Relaxed point defects in ZrNbP3O12 (R3c)

Each is one defect in a periodic cell, named by the atoms that it adds and removes. Nearby atoms may have rearranged, and its site needn't be the most stable one. Unless it was free, the lattice is the bulk crystal's, which may come from another functional.

P in place of one O atom (Nb6O71P19Zr6, charge -1), loosely relaxed in r2SCAN:
102
Lattice="0 5.0865 -7.5113 0 10.1731 7.5113 13.2152 7.6298 0" pbc="T T T"
O 11.432 12.432 -6.557
Nb 4.366 7.68 -6.401
O 0.507 6.626 -6.333
O 2.749 7.233 -5.399
O 4.791 9.182 -5.211
P 10.712 12.615 -5.25
P 1.222 7.178 -5.125
P 5.501 10.545 -5.035
O 9.689 11.521 -5.03
O 0.759 8.592 -4.851
O 6.972 10.312 -4.803
O 11.708 12.629 -4.093
O 1.036 6.272 -3.908
Zr 8.751 10.159 -3.81
O 4.864 11.205 -3.805
O 0.813 3.502 -3.725
Nb 13.204 12.607 -2.737
O 3.591 4.06 -2.556
O 10.436 9.939 -2.623
Nb 4.461 12.738 -2.578
O 12.241 16.543 -2.557
O 1.621 10.059 -2.465
O 8.223 11.723 -2.541
O 7.789 8.926 -2.447
O 12.309 14.127 -2
O 8.332 6.664 -1.551
O 12.162 11.392 -1.583
O 1.509 4.904 -1.456
O 3.349 11.57 -1.493
O 6.037 12.286 -1.488
O 4.031 14.302 -1.466
P 11.849 15.538 -1.495
P 11.308 10.121 -1.406
O 10.328 15.48 -1.37
P 3.04 4.72 -1.315
P 7.615 8.006 -1.271
P 7.572 12.271 -1.298
P 11.919 19.835 -1.34
O 12.223 8.93 -1.238
P 2.468 10.31 -1.242
O 3.657 6.087 -1.098
O 8.022 13.691 -1.059
O 6.147 7.738 -1.045
O 3.414 9.139 -1.037
O 7.722 16.755 -1.024
O 3.961 16.364 -0.151
O 12.115 18.815 -0.206
O 3.298 3.823 -0.08
O 10.45 10.341 -0.138
O 7.86 11.379 -0.076
Zr 4.383 7.677 0.007
O 8.27 8.6 -0.012
O 1.633 10.613 -0.009
Zr 8.781 15.301 -0.04
O 6.001 18.269 0
P 12.833 15.514 0.345
Nb 8.9 10.137 1.13
Nb 13.185 17.738 1.118
O 5.298 6.281 1.238
O 9.746 13.911 1.171
O 9.624 16.72 1.186
O 2.821 7.617 1.334
O 5.181 9.142 1.263
O 0.96 14.038 1.329
O 7.169 15.162 1.251
O 9.972 8.897 2.225
O 9.421 11.685 2.224
O 7.331 9.856 2.279
O 0.498 11.771 2.278
O 5.45 16.649 2.252
O 1.135 9.108 2.446
P 1.262 13.054 2.441
P 10.038 13.102 2.407
P 10.101 17.413 2.443
O 11.576 17.759 2.383
P 5.799 9.745 2.496
O 2.767 12.83 2.507
P 6.319 15.386 2.467
P 1.986 7.84 2.573
O 11.524 12.927 2.599
O 9.286 18.678 2.647
O 5.257 11.136 2.743
O 5.406 14.201 2.69
O 1.132 6.613 2.812
O 9.37 13.74 3.649
Zr 0.049 5.125 3.707
O 5.591 8.839 3.726
Zr 4.394 12.741 3.714
O 7.207 15.623 3.704
O 9.879 16.472 3.66
O 2.909 8.079 3.787
O 3.419 11.36 4.918
O 12.444 14.231 4.865
Nb 8.837 15.29 4.856
O 5.958 12.652 5.065
O 7.747 14.099 5.995
O 10.394 14.98 6.021
P 3.281 10.558 6.182
P 6.845 12.875 6.258
O 1.823 10.298 6.475
O 12.606 16.056 6.48
Zr 0.016 10.11 7.446

P in place of one O atom (Nb6O71P19Zr6, charge +2, atomic moments summing to 0.9 μB), loosely relaxed in r2SCAN:
102
Lattice="0 5.0865 -7.5113 0 10.1731 7.5113 13.2152 7.6298 0" pbc="T T T"
Nb 4.466 7.57 -6.395
O 11.488 12.681 -6.37
O 0.652 6.554 -6.238
O 2.824 7.336 -5.328
O 4.945 9.148 -5.301
P 1.305 7.241 -5.077
P 5.612 10.525 -5.067
P 10.683 12.874 -5.115
O 7.112 10.346 -5.01
O 0.724 8.623 -4.877
O 9.79 11.676 -4.901
O 11.571 13.128 -3.882
O 0.579 3.529 -3.813
O 1.107 6.42 -3.767
Zr 8.838 10.23 -3.842
O 5.085 11.09 -3.726
Zr 13.097 17.69 -3.679
Nb 13.198 12.765 -2.776
O 1.717 10.059 -2.709
O 8.001 11.739 -2.676
Nb 4.45 12.674 -2.678
O 3.421 4.071 -2.635
O 7.847 8.872 -2.621
O 10.391 10.27 -2.456
O 12.541 16.327 -2.24
O 3.758 14.231 -1.697
O 8.223 6.645 -1.557
O 3.354 11.479 -1.545
O 12.194 11.683 -1.454
O 5.978 12.562 -1.509
P 7.709 8.078 -1.358
P 2.445 10.235 -1.409
P 7.528 12.345 -1.388
P 3.277 4.715 -1.304
P 11.285 10.424 -1.252
P 11.843 19.932 -1.262
O 1.713 5.215 -1.189
O 4.049 6.003 -1.196
O 7.874 16.682 -1.159
O 3.273 9.003 -1.076
O 12.187 9.217 -1.084
O 8.191 13.678 -1.117
O 6.226 7.999 -0.98
O 0.016 6.806 -0.822
P 12.296 15.924 -0.781
O 10.854 15.432 -0.703
O 1.446 10.503 -0.251
O 8.492 8.689 -0.197
O 7.721 11.388 -0.202
O 3.456 3.791 -0.12
Zr 4.497 7.678 -0.1
Zr 13.141 7.691 -0.07
O 3.901 16.242 -0.145
O 10.435 10.666 0.017
Zr 8.887 15.275 0
O 6.086 18.015 0.004
O 12.076 19.081 0.027
P 0.907 5.862 0.167
O 2.153 6.924 0.823
Nb 8.767 10.229 1.068
Nb 13.204 17.89 1.098
O 0.821 13.913 1.199
O 7.181 15.074 1.17
O 5.191 6.383 1.329
O 4.742 9.16 1.264
O 9.791 13.961 1.339
O 9.377 16.823 1.293
O 1.17 8.902 1.961
O 7.076 9.733 1.984
O 11.67 17.313 2.147
O 9.8 9.051 2.24
O 9.068 11.759 2.25
O 5.456 16.525 2.242
P 1.742 7.527 2.314
O 0.547 11.68 2.269
P 5.592 9.726 2.386
P 1.181 13.113 2.414
P 6.371 15.28 2.421
O 2.675 12.918 2.537
P 9.894 13.039 2.523
P 10.132 17.348 2.485
O 0.634 6.607 2.732
O 5.145 11.132 2.69
O 5.471 14.1 2.693
O 11.328 12.631 2.8
O 9.758 18.783 2.771
O 2.916 7.62 3.238
O 5.438 8.812 3.618
O 7.26 15.584 3.635
Zr 4.362 12.713 3.704
O 9.927 16.449 3.715
O 9.297 13.696 3.778
O 3.351 11.42 4.932
Nb 8.778 15.257 4.897
O 5.933 12.562 5.064
O 12.427 14.09 5.088
O 7.679 14.063 5.997
P 3.168 10.548 6.146
O 10.318 14.954 6.084
P 6.896 12.744 6.21
O 1.698 10.366 6.437
O 12.439 16.22 6.397

P in place of one O atom (Nb6O71P19Zr6, charge +4, atomic moments summing to 0.6 μB), loosely relaxed in r2SCAN:
102
Lattice="0 5.0865 -7.5113 0 10.1731 7.5113 13.2152 7.6298 0" pbc="T T T"
Nb 4.468 7.579 -6.377
O 11.488 12.672 -6.4
O 0.617 6.562 -6.242
O 2.8 7.329 -5.32
O 4.916 9.163 -5.299
P 10.649 12.878 -5.184
P 1.288 7.263 -5.101
P 5.595 10.534 -5.074
O 7.095 10.343 -5.008
O 0.705 8.641 -4.894
O 9.793 11.689 -4.894
Zr 8.814 10.208 -3.857
O 11.665 13.05 -3.929
O 0.698 3.623 -3.76
O 1.047 6.427 -3.778
O 5.065 11.097 -3.734
Zr 13.089 17.741 -3.729
Nb 13.171 12.728 -2.862
O 1.643 10.005 -2.667
O 7.998 11.721 -2.67
Nb 4.444 12.663 -2.678
O 3.418 4.06 -2.63
O 7.899 8.868 -2.606
O 10.403 10.299 -2.486
O 12.444 16.209 -2.394
O 12.442 19.11 -2.348
O 3.765 14.23 -1.693
O 3.292 11.48 -1.569
O 8.288 6.653 -1.53
O 12.214 11.699 -1.51
O 5.95 12.509 -1.502
P 2.409 10.229 -1.393
P 7.503 12.323 -1.39
P 3.295 4.71 -1.303
P 7.762 8.078 -1.339
P 11.266 10.437 -1.266
O 1.692 5.184 -1.192
O 4.026 6.018 -1.198
P 11.863 19.933 -1.229
O 12.194 9.247 -1.107
O 8.13 13.668 -1.102
P 12.165 15.599 -1.06
O 7.879 16.71 -1.117
O 6.276 8.001 -0.976
O 3.238 9.011 -1.03
O 13.165 14.306 -0.991
O 10.753 15.209 -0.823
O 8.541 8.696 -0.176
O 1.398 10.524 -0.228
O 7.715 11.369 -0.194
O 3.449 3.802 -0.106
Zr 4.546 7.696 -0.122
Zr 13.15 7.728 -0.12
O 3.928 16.25 -0.139
O 10.447 10.707 0.004
Zr 8.77 15.256 0.045
O 6.096 18.045 0.049
O 12.101 19.132 0.107
P 0.922 5.786 0.16
O 2.053 6.882 0.76
Nb 8.753 10.251 1.07
Nb 0.047 10.414 1.211
O 0.803 13.946 1.247
O 7.13 15.124 1.215
O 5.184 6.391 1.317
O 4.771 9.173 1.253
O 9.473 16.794 1.253
O 9.739 13.969 1.362
O 1.164 8.915 1.895
O 7.103 9.709 2.001
O 11.729 17.334 2.145
P 1.702 7.537 2.274
O 9.864 9.094 2.281
O 9.063 11.755 2.263
O 5.434 16.567 2.312
P 5.609 9.715 2.393
O 0.602 11.751 2.426
P 1.288 13.172 2.41
O 2.756 12.984 2.52
P 9.867 13.048 2.541
P 6.351 15.331 2.493
P 10.169 17.337 2.474
O 0.571 6.646 2.705
O 5.188 11.128 2.708
O 11.312 12.66 2.799
O 5.481 14.137 2.771
O 9.77 18.768 2.755
O 2.889 7.598 3.166
O 5.43 8.793 3.616
O 7.28 15.635 3.673
O 9.97 16.432 3.698
Zr 4.439 12.698 3.751
O 9.28 13.687 3.808
O 3.357 11.422 4.936
Nb 8.803 15.267 4.915
O 5.952 12.586 5.114
O 7.698 14.095 6.034
O 10.348 14.961 6.112
P 3.194 10.55 6.156
P 6.915 12.783 6.26
O 12.491 16.212 6.393
O 1.72 10.375 6.46

P in place of one Zr atom (Nb6O72P19Zr5, charge +1), loosely relaxed in r2SCAN:
102
Lattice="0 5.0865 -7.5113 0 10.1731 7.5113 13.2152 7.6298 0" pbc="T T T"
P 0.003 5.092 -7.391
O 0.466 6.456 -6.416
Nb 4.342 7.625 -6.371
O 11.828 12.454 -6.388
O 2.638 7.294 -5.405
P 1.122 7.136 -5.166
O 4.891 9.135 -5.221
P 10.879 12.676 -5.174
O 0.51 8.506 -4.966
P 5.589 10.518 -5.014
O 10.023 11.444 -4.989
O 7.071 10.305 -4.757
O 0.532 3.615 -3.948
O 0.96 6.26 -3.92
O 11.653 12.945 -3.878
Zr 8.89 10.139 -3.766
O 4.914 11.209 -3.807
O 1.709 9.917 -2.621
Nb 13.198 12.666 -2.617
Nb 4.374 12.76 -2.616
O 3.682 4.038 -2.533
O 7.896 8.86 -2.508
O 10.602 9.686 -2.47
O 8.233 11.671 -2.539
O 12.255 16.55 -2.509
O 3.298 11.517 -1.557
O 12.641 14.244 -1.576
O 1.577 4.823 -1.533
O 8.344 6.623 -1.526
O 12.33 11.206 -1.546
O 6.007 12.354 -1.525
O 3.573 14.273 -1.524
P 2.509 10.197 -1.368
P 3.111 4.687 -1.302
P 7.654 7.99 -1.307
P 7.546 12.267 -1.328
P 11.99 15.646 -1.329
P 12.087 20.159 -1.259
P 11.439 9.959 -1.244
O 3.69 6.063 -1.103
O 6.179 7.764 -1.098
O 3.485 9.083 -1.094
O 8.062 13.664 -1.088
O 10.513 15.419 -1.131
O 7.74 16.688 -1.083
O 12.339 8.717 -0.901
O 1.565 10.42 -0.17
O 3.319 3.812 -0.058
O 8.285 8.623 -0.05
O 7.837 11.367 -0.096
O 3.658 16.29 -0.073
O 12.632 16.279 -0.072
O 12.202 19.183 -0.069
Zr 4.453 7.623 -0.005
O 10.543 10.323 -0.05
Zr 8.768 15.265 -0.029
O 5.945 18.101 -0.035
Nb 8.867 10.141 1.112
Nb -0.001 10.214 1.06
O 0.936 14.198 1.083
O 5.382 6.25 1.246
O 2.76 7.512 1.175
O 9.533 16.767 1.157
O 5.153 9.082 1.295
O 9.718 13.931 1.257
O 7.14 15.109 1.253
O 0.56 11.865 2.027
O 9.988 8.817 2.096
O 1.085 9.033 2.215
O 9.454 11.66 2.226
O 11.651 17.541 2.215
O 7.282 9.891 2.282
P 1.179 13.243 2.292
O 5.371 16.537 2.251
P 1.937 7.75 2.411
P 10.12 17.36 2.406
P 5.749 9.742 2.508
O 2.67 13.086 2.47
P 9.999 13.095 2.472
P 6.305 15.308 2.492
O 1.023 6.565 2.654
O 5.116 11.101 2.738
O 11.487 13.016 2.738
O 9.518 18.723 2.662
O 5.427 14.104 2.759
O 2.851 7.988 3.631
O 9.889 16.43 3.612
Zr 0.027 5.143 3.737
O 9.3 13.676 3.725
O 7.22 15.607 3.705
O 5.528 8.877 3.773
Zr 4.299 12.694 3.754
Nb 8.846 15.259 4.877
O 3.045 11.426 5.017
O 5.911 12.531 5.04
O 12.802 14.48 5.058
O 10.568 15.186 5.938
O 7.712 14.039 5.98
P 6.821 12.782 6.217
P 2.905 10.566 6.26
O 1.378 10.379 6.603
O 12.677 16.483 6.622

Nb in place of one Zr atom (Nb13O144P36Zr11, charge +1), relaxed in r2SCAN:
204
Lattice="8.8102 -10.1731 -7.5113 -4.4051 12.7164 -7.5113 8.8102 10.1731 7.5113" pbc="T T T"
O 5.075 3.983 -13.817
P 5.574 0.379 -12.578
P 5.689 4.644 -12.579
O 5.095 6.017 -12.412
O 2.825 2.853 -11.352
O 5.461 3.759 -11.352
O 4.927 1.021 -11.35
O 7.849 -1.343 -10.061
O 8.116 1.48 -10.051
Nb 4.405 2.545 -10.119
O 3.46 6.294 -10.052
O 6.044 7.472 -10.062
O 3.705 9.115 -10.049
O 7.773 -6.355 -9.021
O 8.303 -3.562 -9.029
O 3.319 1.351 -9.029
O 5.979 2.204 -9.025
O 3.91 4.083 -9.029
O -1.088 8.976 -9.021
O 7.743 8.969 -9.027
O 1.562 9.851 -9.019
O 10.424 9.912 -9.017
P 7.629 -2.18 -8.829
P 7.515 2.099 -8.82
P 3.227 5.462 -8.822
P 6.88 7.695 -8.83
P 3.096 9.736 -8.82
O 6.15 -2.397 -8.606
O 8.063 3.489 -8.607
O 1.749 5.235 -8.613
O 10.555 5.236 -8.607
O 7.803 6.52 -8.606
O 3.654 11.123 -8.602
O 8.284 -1.535 -7.593
O 10.393 0.308 -7.584
O 7.736 1.215 -7.582
O 3.878 6.097 -7.583
O 5.989 7.942 -7.597
O 3.327 8.847 -7.583
O 12.174 8.903 -7.57
Zr 8.807 5.079 -7.546
Nb 8.807 -0.006 -6.387
Nb 4.406 7.634 -6.388
Nb 13.222 7.617 -6.383
O 5.345 -3.879 -6.288
O 5.075 -1.056 -6.28
O 0.951 3.748 -6.304
O 9.775 3.747 -6.292
O 7.172 4.915 -6.29
O 0.681 6.574 -6.292
O 9.49 6.574 -6.291
O -3.504 11.414 -6.305
O 5.353 11.391 -6.289
O 2.763 12.572 -6.293
O 11.629 12.59 -6.308
O 5.077 14.223 -6.294
O 9.89 -1.198 -5.264
O 7.225 -0.342 -5.265
O 9.308 1.53 -5.273
O 5.488 6.43 -5.274
O 2.83 7.288 -5.266
O 11.639 7.3 -5.274
O 4.898 9.17 -5.272
O 13.718 9.185 -5.287
O 9.899 14.047 -5.283
O 1.06 14.064 -5.271
O -1.605 14.926 -5.29
O 7.227 14.928 -5.267
P 5.575 -4.72 -5.065
P 10.745 -2.472 -5.068
P 5.696 -0.44 -5.058
P 1.171 2.907 -5.079
P 9.993 2.902 -5.068
P 6.333 5.15 -5.065
P 1.3 7.189 -5.069
P 10.107 7.187 -5.066
P 5.576 10.546 -5.066
P 1.924 12.793 -5.065
P 10.752 12.787 -5.067
P 5.69 14.832 -5.064
O 2.65 2.682 -4.862
O -1.749 10.377 -4.905
O 9.861 11.584 -4.905
O 7.054 -4.935 -4.846
O 9.82 -3.646 -4.846
O 5.138 0.945 -4.827
O 11.472 2.68 -4.839
O 5.4 3.981 -4.835
O 0.746 8.578 -4.847
O 9.557 8.577 -4.845
O 7.056 10.327 -4.85
O 0.999 11.619 -4.846
O 5.151 16.227 -4.838
Zr 8.806 -5.082 -3.799
O 4.923 -4.079 -3.821
O 2.812 -2.24 -3.837
O 11.628 -2.233 -3.823
O 5.461 -1.322 -3.813
Zr 4.384 2.541 -3.791
Zr 13.223 2.529 -3.79
O 9.339 3.546 -3.829
O 0.531 3.557 -3.837
O -1.592 5.392 -3.81
O 7.221 5.393 -3.83
O 1.063 6.303 -3.826
O 9.883 6.298 -3.828
Zr -0.002 10.171 -3.802
Zr 8.809 10.171 -3.805
O 4.923 11.189 -3.827
O 2.806 13.041 -3.828
O 5.465 13.944 -3.829
Nb 4.393 -2.545 -2.634
Nb 13.212 -2.534 -2.632
Nb 0.008 5.082 -2.635
Nb 8.809 5.076 -2.638
O 8.136 11.677 -2.557
Nb 4.398 12.722 -2.633
O 3.336 1.221 -2.523
O 12.263 1.211 -2.528
O 14.89 2.29 -2.522
O 6.002 2.356 -2.521
O 3.721 4.034 -2.532
O 12.57 4.028 -2.526
O 7.865 8.841 -2.539
O 1.624 10.023 -2.54
O 10.443 10.026 -2.547
O 3.436 16.514 -2.523
O 6.03 17.649 -2.532
O 3.784 19.387 -2.523
O 3.819 -1.009 -1.511
O 12.713 -1.007 -1.508
O 7.704 3.884 -1.524
O 10.395 4.722 -1.52
O 1.578 4.753 -1.507
O 8.323 6.618 -1.523
O 3.31 11.532 -1.515
O 5.981 12.376 -1.526
O 3.916 14.279 -1.525
P 3.182 0.373 -1.297
P 12.03 0.368 -1.306
P 6.866 2.602 -1.316
P 15.705 2.575 -1.297
P 11.926 4.649 -1.318
P 3.11 4.658 -1.31
P 7.641 7.992 -1.317
P 2.466 10.25 -1.314
P 11.278 10.241 -1.316
P 7.513 12.281 -1.326
P 3.219 15.642 -1.317
P 6.878 17.869 -1.309
P 3.13 19.947 -1.295
O 10.552 0.15 -1.094
O 7.801 1.439 -1.097
O 3.658 6.049 -1.1
O 12.461 6.042 -1.097
O 6.162 7.772 -1.097
O 3.4 9.082 -1.1
O 12.216 9.078 -1.103
O 8.057 13.672 -1.099
O 7.809 16.7 -1.1
O 1.67 0.152 -1.032
O 16.652 1.375 -1.037
O 3.694 21.367 -1.033
O 3.821 1.01 -0.061
O 12.68 1.01 -0.064
O 5.983 2.835 -0.069
O 14.838 2.807 -0.058
O 3.345 3.779 -0.066
O 12.175 3.766 -0.073
O 8.291 8.635 -0.077
O 10.401 10.483 -0.077
O 7.748 11.388 -0.093
O 3.865 16.292 -0.071
O 5.998 18.102 -0.065
Zr 8.803 0.001 -0.038
Zr 4.406 7.64 -0.049
Zr 13.211 7.632 -0.043
Zr 8.808 15.258 -0.044
Nb 13.198 2.542 1.126
Nb 4.407 2.561 1.126
Nb 8.804 10.172 1.114
O 5.349 6.303 1.229
O 2.777 7.479 1.22
O 11.573 7.478 1.207
O 5.084 9.128 1.21
O 7.18 15.109 1.23
O 13.713 4.072 2.242
O 9.893 8.988 2.242
O 7.234 9.828 2.24
O 9.292 11.71 2.237
O 4.897 4.086 2.251
O 5.486 16.605 2.255
P 10.736 7.707 2.434
P 5.703 9.736 2.437
P 5.578 5.466 2.454
P 6.342 15.326 2.456
O 7.057 5.247 2.677
O 9.803 6.538 2.652
O 5.159 11.128 2.657
O 5.417 14.153 2.68
Zr 8.812 5.107 3.721
O 4.936 6.101 3.702
O 5.463 8.854 3.677
Nb 8.807 10.175 7.508

O in place of one P atom (Nb6O73P17Zr6, charge +1, atomic moments summing to 1.7 μB), loosely relaxed in r2SCAN:
102
Lattice="0 5.0865 -7.5113 0 10.1731 7.5113 13.2152 7.6298 0" pbc="T T T"
Nb 4.375 7.652 -6.39
O 0.647 6.595 -6.263
O 11.59 12.558 -6.296
O 2.779 7.38 -5.26
O 4.912 9.19 -5.298
P 5.626 10.549 -5.077
P 10.76 12.8 -5.064
P 1.256 7.223 -5.046
O 7.105 10.29 -4.888
O 0.637 8.596 -4.798
O 9.832 11.629 -4.844
O 0.512 3.593 -3.798
O 1.054 6.368 -3.781
Zr 8.864 10.143 -3.836
O 5.014 11.175 -3.807
O 11.625 13.076 -3.822
O 1.661 10.033 -2.655
O 7.919 8.818 -2.564
O 10.486 10.027 -2.558
O 8.15 11.646 -2.573
Nb 4.446 12.712 -2.636
Nb 13.201 12.782 -2.593
O 3.728 4.028 -2.537
O 12.538 19.129 -2.462
O 10.883 16.586 -1.996
O 10.38 15.495 -1.723
O 1.588 4.783 -1.502
O 8.338 6.605 -1.526
O 3.343 11.49 -1.538
O 12.117 11.577 -1.493
O 6.031 12.427 -1.525
O 3.918 14.23 -1.504
P 2.48 10.221 -1.39
O 12.751 14.326 -1.386
P 3.111 4.653 -1.32
P 7.666 7.989 -1.337
P 11.304 10.262 -1.318
P 7.557 12.251 -1.337
P 11.918 19.861 -1.283
O 0.077 7.982 -1.195
O 3.378 9.034 -1.162
O 3.702 6.024 -1.082
O 6.184 7.785 -1.132
O 12.254 9.108 -1.089
O 8.157 13.626 -1.071
O 7.776 16.656 -1.057
O 1.524 10.444 -0.197
O 3.332 3.754 -0.081
Zr 4.439 7.635 -0.074
O 8.309 8.619 -0.088
O 10.401 10.483 -0.089
O 7.743 11.35 -0.109
O 5.983 18.105 -0.073
O 12.778 16.109 0.034
O 3.873 16.252 -0.035
O 12.075 18.986 -0.035
Zr 8.689 15.226 0.068
Nb 0.024 10.159 1.098
Nb 8.818 10.151 1.1
O 9.579 16.736 1.114
O 5.387 6.341 1.237
O 2.794 7.514 1.184
O 5.088 9.15 1.176
O 9.865 13.959 1.217
O 0.97 13.977 1.254
O 7.166 15.096 1.3
O 9.905 8.989 2.233
O 7.238 9.821 2.222
O 0.454 11.748 2.204
O 9.294 11.728 2.188
O 11.696 17.334 2.227
O 1.249 9.142 2.293
O 5.456 16.618 2.266
P 1.992 7.81 2.411
P 5.704 9.743 2.414
P 9.989 13.076 2.442
P 10.156 17.32 2.392
P 1.15 13.107 2.472
P 6.268 15.339 2.515
O 0.938 6.694 2.552
O 5.165 11.132 2.649
O 9.644 18.724 2.608
O 2.625 12.844 2.699
O 5.357 14.157 2.663
O 11.449 12.804 2.768
Zr 0.108 5.264 3.577
O 5.452 8.848 3.647
O 9.828 16.429 3.603
O 2.845 7.87 3.678
Zr 4.376 12.689 3.726
O 9.288 13.718 3.65
O 7.151 15.56 3.748
Nb 8.798 15.242 4.875
O 3.476 11.365 5.008
O 6.052 12.551 4.965
O 10.406 14.916 5.946
O 7.763 14.017 6.01
P 3.239 10.518 6.227
P 6.868 12.767 6.205
O 1.758 10.307 6.435
O 12.522 16.146 6.406
Zr 0.005 10.165 7.475

O in place of one P atom (Nb6O73P17Zr6, charge +2, atomic moments summing to 2.5 μB), loosely relaxed in r2SCAN:
102
Lattice="0 5.0865 -7.5113 0 10.1731 7.5113 13.2152 7.6298 0" pbc="T T T"
Nb 4.375 7.67 -6.382
O 0.622 6.566 -6.256
O 11.608 12.494 -6.302
O 2.75 7.411 -5.285
O 4.887 9.21 -5.296
P 1.237 7.228 -5.061
P 5.607 10.564 -5.074
P 10.783 12.79 -5.078
O 0.584 8.585 -4.821
O 7.077 10.301 -4.84
O 9.808 11.665 -4.839
O 0.659 3.595 -3.789
O 1.054 6.387 -3.775
Zr 8.851 10.17 -3.827
O 4.953 11.2 -3.829
O 11.689 13.013 -3.838
O 3.658 4.035 -2.582
Nb 0.055 5.079 -2.646
O 1.601 9.926 -2.623
O 10.509 10.056 -2.585
Nb 4.442 12.717 -2.627
O 10.533 16.291 -2.589
O 7.966 8.832 -2.543
O 8.157 11.661 -2.539
O 12.526 19.064 -2.439
O 10.23 15.368 -1.853
O 3.246 11.508 -1.592
O 1.605 4.878 -1.477
O 8.364 6.617 -1.516
O 12.193 11.536 -1.52
O 5.99 12.347 -1.504
O 3.928 14.233 -1.483
P 2.441 10.213 -1.389
P 3.144 4.689 -1.334
P 7.71 8.007 -1.317
P 11.311 10.261 -1.332
P 7.524 12.233 -1.306
O 12.616 14.29 -1.34
P 11.918 19.845 -1.289
O 3.767 6.046 -1.116
O 6.225 7.828 -1.107
O 3.375 9.069 -1.106
O 12.227 9.077 -1.095
O 7.785 16.678 -1.073
O 8.06 13.63 -1.02
O 0.106 7.75 -0.911
O 1.47 10.449 -0.194
O 3.36 3.778 -0.108
Zr 4.484 7.66 -0.067
O 8.373 8.618 -0.07
O 10.419 10.523 -0.109
O 7.738 11.331 -0.08
O 12.586 16.038 0.005
O 3.888 16.27 -0.031
O 6.019 18.114 -0.018
O 12.061 18.973 -0.018
Zr 8.634 15.24 0.085
Nb 8.847 10.157 1.108
O 9.58 16.759 1.092
O 5.407 6.342 1.223
O 2.816 7.487 1.17
O 5.11 9.141 1.232
Nb 0.034 10.274 1.166
O 1.021 13.977 1.244
O 9.833 13.984 1.21
O 7.136 15.175 1.325
O 10 9.022 2.232
O 1.201 9.093 2.192
O 7.294 9.782 2.248
O 9.319 11.742 2.188
O 11.69 17.367 2.21
O 0.462 11.784 2.255
O 5.414 16.649 2.327
P 2.025 7.806 2.395
P 1.252 13.121 2.445
P 9.985 13.107 2.433
P 10.136 17.344 2.377
P 5.759 9.725 2.457
O 0.993 6.681 2.583
O 2.698 12.775 2.629
P 6.241 15.379 2.553
O 9.637 18.75 2.599
O 5.251 11.126 2.703
O 11.458 12.872 2.735
O 5.354 14.176 2.679
Zr 0.104 5.258 3.559
O 9.821 16.443 3.583
O 2.858 7.985 3.654
O 5.505 8.84 3.7
Zr 4.43 12.68 3.745
O 9.287 13.734 3.651
O 7.137 15.578 3.78
Nb 8.796 15.262 4.877
O 3.495 11.364 5.01
O 6.046 12.629 5.014
O 10.418 14.93 5.942
O 7.789 14.049 6.047
P 3.254 10.527 6.237
P 6.888 12.807 6.243
O 1.769 10.324 6.442
O 12.57 16.105 6.404
Zr 0.007 10.161 7.451

Zr in place of one O atom (Nb6O71P18Zr7, charge -1, atomic moments summing to 1.1 μB), loosely relaxed in r2SCAN:
102
Lattice="0 5.0865 -7.5113 0 10.1731 7.5113 13.2152 7.6298 0" pbc="T T T"
Nb 4.424 7.659 -6.39
O 11.564 12.821 -6.307
O 0.856 6.502 -6.223
O 5.018 9.269 -5.408
O 2.887 7.424 -5.162
P 5.805 10.569 -5.112
P 1.358 7.203 -5
P 10.751 12.881 -5.046
O 7.256 10.229 -4.887
O 9.986 11.584 -4.872
O 0.683 8.549 -4.821
O 5.136 11.228 -3.913
Zr 9.024 10.155 -3.801
O 11.585 13.203 -3.806
O 0.347 3.478 -3.748
O 1.142 6.353 -3.729
O 8.027 8.796 -2.6
O 1.616 10.015 -2.595
O 8.184 11.67 -2.648
Nb 4.487 12.629 -2.577
Nb 13.176 12.78 -2.613
O 3.326 4.04 -2.524
O 12.133 16.656 -2.46
O 10.535 10.09 -2.403
O 8.157 6.571 -1.526
O 3.67 10.986 -1.537
P 7.692 8.025 -1.362
P 7.627 12.295 -1.395
O 6.11 12.397 -1.435
O 3.942 14.171 -1.432
P 11.91 19.978 -1.42
P 2.412 10.169 -1.31
O 12.151 11.658 -1.343
O 12.82 14.594 -1.274
P 3.064 4.738 -1.221
O 1.606 5.303 -1.157
O 6.168 8.028 -1.181
P 11.393 10.307 -1.177
O 8.246 13.661 -1.169
O 7.631 16.627 -1.208
O 3.96 5.969 -1.053
O 12.395 9.193 -1.016
P 12.029 16.023 -1.048
O 2.802 8.661 -0.869
O 10.553 15.614 -0.874
O 12.095 19.023 -0.264
O 1.575 10.74 -0.177
O 7.928 11.379 -0.181
O 8.347 8.61 -0.109
O 5.945 18.13 -0.127
O 3.265 3.776 -0.037
Zr 1.238 7.394 -0.021
Zr 4.622 7.61 0.008
Zr 0.04 15.224 0.031
Zr 8.716 15.306 -0.046
O 3.879 16.257 -0.005
O 10.499 10.434 0.077
Nb 13.094 17.546 0.761
Nb 8.782 10.176 1.116
O 7.004 14.966 1.139
O 5.715 6.407 1.181
O 4.88 9.194 1.229
O 0.729 13.818 1.309
O 9.669 14.006 1.275
O 9.126 16.857 1.274
O 3.011 7.029 1.36
O 1.35 8.704 1.786
O 11.53 17.015 1.965
O 7.093 9.894 2.097
O 9.241 11.728 2.234
O 5.53 16.659 2.233
O 9.72 8.945 2.319
O 0.258 11.547 2.291
O 0.942 6.417 2.402
P 5.581 9.82 2.444
P 9.945 13.089 2.431
P 6.234 15.28 2.398
P 10.08 17.295 2.369
P 2.037 7.499 2.49
P 0.901 12.89 2.52
O 5.059 11.229 2.629
O 11.437 12.838 2.555
O 2.43 12.742 2.733
O 5.16 14.248 2.667
O 9.862 18.765 2.677
O 7.173 15.423 3.612
O 9.773 16.468 3.646
O 5.39 8.954 3.673
Zr 4.177 12.747 3.709
Zr 13.123 12.699 3.718
O 9.378 13.678 3.731
O 2.656 7.74 3.817
O 12.526 14.369 4.802
Nb 8.765 15.24 4.837
O 5.91 12.726 4.913
O 3.509 11.311 5.039
O 10.369 15.025 5.903
O 7.746 14.006 5.987
P 6.796 12.794 6.121
P 3.272 10.463 6.262
O 12.438 16.284 6.373
O 1.794 10.238 6.482
